Relaxed structures from a DFT study of gaseous AlMeI2; name: diiodo(methyl)aluminium

They can include metastable forms and fragments. An ion may have rearranged or come apart. Learned potentials proposed many of the starting structures.

The cation of AlMeI2 (1 Al, 1 C, 3 H and 2 I atoms, charge +1, doublet), relaxed in ωB97X-D3(BJ):
7
pbc="F F F"
Al -0.103 -0.192 -0.679
C 0.177 0.343 1.129
H 1.17 0.783 1.25
H -0.577 1.073 1.434
H 0.102 -0.526 1.789
I -1.971 -0.483 -2.29
I 1.202 -0.997 -2.633

The anion of AlMeI2 (1 Al, 1 C, 3 H and 2 I atoms, charge -1, doublet), relaxed in ωB97X-D3(BJ):
7
pbc="F F F"
Al -0.069 0.492 -1.041
C 0.149 0.299 0.925
H 1.128 0.663 1.253
H -0.627 0.85 1.467
H 0.069 -0.759 1.198
I -2.385 -0.526 -1.648
I 1.734 -1.019 -2.153
